Relaxed point defects in FeCo2Al4 (I4/mmm)

Each is one defect in a periodic cell, named by the atoms that it adds and removes. Nearby atoms may have rearranged, and its site needn't be the most stable one. Unless it was free, the lattice is the bulk crystal's, which may come from another functional.

One Fe vacancy (Al32Co16Fe7, net moment 2.3 μB), relaxed in r2SCAN:
55
Lattice="5.6443 5.6443 -5.7367 5.6443 5.6443 5.7367 5.6443 -5.6443 5.7367" pbc="T T T"
Fe 2.822 2.822 -2.868
Al 4.241 4.241 -1.457
Al 7.048 4.241 -1.457
Al 7.048 7.048 -1.457
Al 1.447 1.447 -1.346
Al 9.842 1.447 -1.346
Al 9.842 9.842 -1.346
Co 2.88 0 0
Fe 5.644 0 0
Co 8.408 0 0
Co 5.644 2.837 0
Fe 5.644 5.644 0
Co 8.452 5.644 0
Al 1.447 1.447 1.346
Al 9.842 1.447 1.346
Al 9.842 9.842 1.346
Al 4.256 -1.423 1.454
Al 7.033 -1.423 1.454
Al 4.256 1.423 1.454
Al 7.033 1.423 1.454
Al 4.241 4.241 1.457
Al 7.048 4.241 1.457
Al 9.866 4.256 1.454
Al 12.711 4.256 1.454
Al 7.048 7.048 1.457
Al 9.866 7.033 1.454
Al 12.711 7.033 1.454
Co 2.783 0 2.81
Co 8.506 0 2.81
Co 11.289 2.783 2.81
Co 11.289 8.506 2.81
Co 5.644 -2.862 2.927
Fe 2.822 -2.822 2.868
Fe 2.822 2.822 2.868
Fe 8.466 2.822 2.868
Co 5.644 2.862 2.927
Co 8.427 5.644 2.927
Co 14.15 5.644 2.927
Al 4.221 -1.389 4.283
Al 7.067 -1.389 4.283
Al 4.221 1.389 4.283
Al 7.067 1.389 4.283
Al 9.885 1.403 4.28
Al 9.9 4.221 4.283
Al 12.677 4.221 4.283
Al 9.9 7.067 4.283
Al 12.677 7.067 4.283
Al 7.091 4.197 4.391
Co 5.644 -2.764 5.737
Fe 5.644 0 5.737
Co 8.481 0 5.737
Co 5.644 2.764 5.737
Co 11.289 2.807 5.737
Al 7.091 4.197 7.083
Al 9.885 1.403 7.194

One Co vacancy (Al32Co15Fe8, net moment 0.7 μB), relaxed in r2SCAN:
55
Lattice="5.6443 5.6443 -5.7367 5.6443 5.6443 5.7367 5.6443 -5.6443 5.7367" pbc="T T T"
Co 5.644 2.822 -2.858
Al 4.219 1.418 -1.426
Al 7.07 1.418 -1.426
Al 7.07 4.227 -1.426
Al 7.07 7.047 -1.415
Al 9.864 7.075 -1.442
Al 9.864 9.858 -1.442
Co 2.783 0.031 0
Fe 5.644 0.008 0
Co 8.505 0.031 0
Co 5.644 2.822 0
Fe 5.644 5.636 0
Co 8.505 5.613 0
Al 4.219 1.418 1.426
Al 7.07 1.418 1.426
Al 7.07 4.227 1.426
Al 7.07 7.047 1.415
Al 9.864 7.075 1.442
Al 9.864 9.858 1.442
Al 9.934 1.387 1.46
Al 12.644 1.387 1.46
Al 9.934 4.257 1.46
Al 12.644 4.257 1.46
Fe 8.501 2.822 2.842
Fe 14.076 2.822 2.842
Fe 2.857 -2.822 2.894
Fe 8.431 -2.822 2.894
Co 2.822 0 2.868
Co 8.466 0 2.868
Co 5.644 2.822 2.858
Co 11.289 2.822 2.905
Co 8.466 5.644 2.868
Al 4.289 -1.387 4.277
Al 6.999 -1.387 4.277
Al 9.863 -1.418 4.311
Al 7.069 1.431 4.295
Al 9.863 1.403 4.322
Al 7.069 4.213 4.295
Al 9.863 4.242 4.322
Al 12.714 4.242 4.322
Fe 5.644 0.041 5.737
Co 8.427 -0.031 5.737
Co 5.644 2.822 5.737
Co 11.289 2.822 5.737
Fe 5.644 5.603 5.737
Al 9.863 -1.418 7.163
Al 7.069 1.431 7.179
Al 9.863 1.403 7.152
Al 7.069 4.213 7.179
Al 9.863 4.242 7.152
Al 12.714 4.242 7.152
Co 8.466 0 8.605
Co 11.289 2.822 8.568
Al 9.934 1.387 10.014
Al 12.644 1.387 10.014

One Al vacancy (Al31Co16Fe8, net moment 2.6 μB), relaxed in r2SCAN:
55
Lattice="5.6443 5.6443 -5.7367 5.6443 5.6443 5.7367 5.6443 -5.6443 5.7367" pbc="T T T"
Fe 5.667 5.667 -5.696
Fe 7.016 7.016 -4.213
Fe 8.465 2.821 -2.865
Co 8.446 5.58 -2.869
Al 6.991 6.991 -1.564
Al 1.437 1.437 -1.371
Al 4.222 1.412 -1.411
Al 7.038 1.43 -1.406
Al 9.888 1.428 -1.403
Al 4.22 4.22 -1.41
Al 7.031 4.198 -1.404
Al 9.884 4.203 -1.407
Co 8.454 5.686 -0.071
Fe 5.637 5.637 0.005
Fe 11.283 5.64 0.004
Co 2.831 0.027 0.062
Co 5.596 2.815 0.065
Co 11.315 2.831 0.062
Al 7.066 1.392 1.423
Al 9.867 1.393 1.431
Al 7.069 4.242 1.417
Al 9.85 4.249 1.419
Al 7.054 7.055 1.417
Al 9.864 7.055 1.418
Al 12.681 7.066 1.423
Al 9.856 9.856 1.414
Al 12.681 9.867 1.431
Al 4.222 1.395 1.519
Al 12.683 4.222 1.519
Al 4.267 4.267 1.533
Co 8.461 -0.017 2.869
Co 5.697 2.817 2.878
Fe 8.465 2.821 2.872
Co 11.224 2.801 2.868
Co 8.455 5.654 2.875
Co 14.105 5.697 2.878
Fe 8.461 8.462 2.871
Co 11.272 8.461 2.869
Al 4.268 1.368 4.209
Al 4.278 4.278 4.223
Al 12.657 4.268 4.209
Al 7.057 -1.422 4.326
Al 7.074 1.394 4.33
Al 9.843 1.387 4.332
Al 7.072 4.244 4.333
Al 9.848 4.24 4.329
Co 5.601 2.82 5.689
Co 11.331 2.81 5.666
Fe 11.284 5.639 5.741
Co 14.108 5.601 5.689
Co 8.459 -0.048 5.802
Al 9.886 1.424 7.154
Al 9.894 4.206 7.156
Al 12.699 4.22 7.155
Co 11.298 2.81 8.611
